Relaxed crystal structures

NiSb2 (Pnnm), relaxed in r2SCAN+rVV10:
{"group": "Pnnm", "cell": {"a": 5.14, "b": 6.294, "c": 3.868}, "sites": [["Ni", "2a", 0, 0, 0], ["Sb", "4g", 0.2208, 0.359, 0]]}

NiSe2 (Fd-3m), relaxed in r2SCAN+rVV10:
{"group": "Fd-3m", "origin": 2, "cell": {"a": 9.789}, "sites": [["Ni", "16d", 0.5, 0.5, 0.5], ["Se", "32e", 0.2581, 0.2581, 0.2581]]}

NiS2 (Pa-3), no spin, relaxed in r2SCAN+rVV10:
{"group": "Pa-3", "cell": {"a": 5.573}, "sites": [["Ni", "4a", 0, 0, 0], ["S", "8c", 0.3927, 0.3927, 0.3927]]}

NiSe2 (P2/m), relaxed in r2SCAN+rVV10:
{"group": "P2/m", "cell": {"a": 18.359, "b": 3.554, "c": 4.946, "beta": 90.83}, "sites": [["Ni", "1a", 0, 0, 0], ["Ni", "2n", 0.1672, 0.5, -0.0141], ["Ni", "2m", 0.3393, 0, -0.0414], ["Ni", "1h", 0.5, 0.5, 0.5], ["Se", "2m", 0.1154, 0, 0.2364], ["Se", "2n", 0.2869, 0.5, 0.217], ["Se", "2m", 0.4581, 0, 0.1936], ["Se", "2n", 0.0515, 0.5, 0.7457], ["Se", "2m", 0.2201, 0, 0.7421], ["Se", "2n", 0.3788, 0.5, 0.6767]]}

NiSe2 (Pnnm), relaxed in r2SCAN+rVV10:
{"group": "Pnnm", "cell": {"a": 4.892, "b": 18.578, "c": 3.542}, "sites": [["Ni", "2a", 0, 0, 0], ["Ni", "4g", 0.4457, 0.3283, 0], ["Se", "4g", 0.2178, 0.1226, 0], ["Se", "4g", 0.2449, 0.4496, 0], ["Se", "4g", 0.6512, 0.2106, 0]]}

NiSe2 (P-1), relaxed in r2SCAN+rVV10:
{"group": "P-1", "cell": {"a": 6.681, "b": 6.904, "c": 7.635, "alpha": 83.88, "beta": 95.65, "gamma": 79.17}, "sites": [["Ni", "1a", 0, 0, 0], ["Ni", "1d", 0.5, 0, 0], ["Ni", "2i", 0.3085, 0.1831, 0.3457], ["Ni", "2i", 0.3262, 0.682, 0.3441], ["Se", "2i", 0.2132, 0.2362, 0.0269], ["Se", "2i", 0.2972, 0.7541, 0.0248], ["Se", "2i", 0.0697, 0.9762, 0.324], ["Se", "2i", 0.5633, 0.8946, 0.3381], ["Se", "2i", 0.0625, 0.4847, 0.3556], ["Se", "2i", 0.5648, 0.3784, 0.3461]]}

NiS2 (C2/c), relaxed in r2SCAN+rVV10:
{"group": "I2/a", "cell": {"a": 6.007, "b": 3.711, "c": 8.195, "beta": 92.87}, "sites": [["Ni", "4c", 0.75, 0.25, 0.25], ["S", "8f", 0.4516, 0.3461, 0.3904]]}

NiSe2 (P-1), relaxed in r2SCAN+rVV10:
{"group": "P-1", "cell": {"a": 9.396, "b": 7.07, "c": 5.075, "alpha": 89.08, "beta": 95.65, "gamma": 100.81}, "sites": [["Ni", "1a", 0, 0, 0], ["Ni", "1b", 0, 0, 0.5], ["Ni", "2i", 0.329, 0.3365, 0.0067], ["Ni", "2i", 0.3306, 0.8332, 0.0066], ["Se", "2i", 0.2348, 0.0591, 0.2508], ["Se", "2i", 0.2478, 0.5604, 0.271], ["Se", "2i", 0.5754, 0.3899, 0.2506], ["Se", "2i", 0.5728, 0.8873, 0.2252], ["Se", "2i", 0.9065, 0.2322, 0.2296], ["Se", "2i", 0.9079, 0.7217, 0.2417]]}
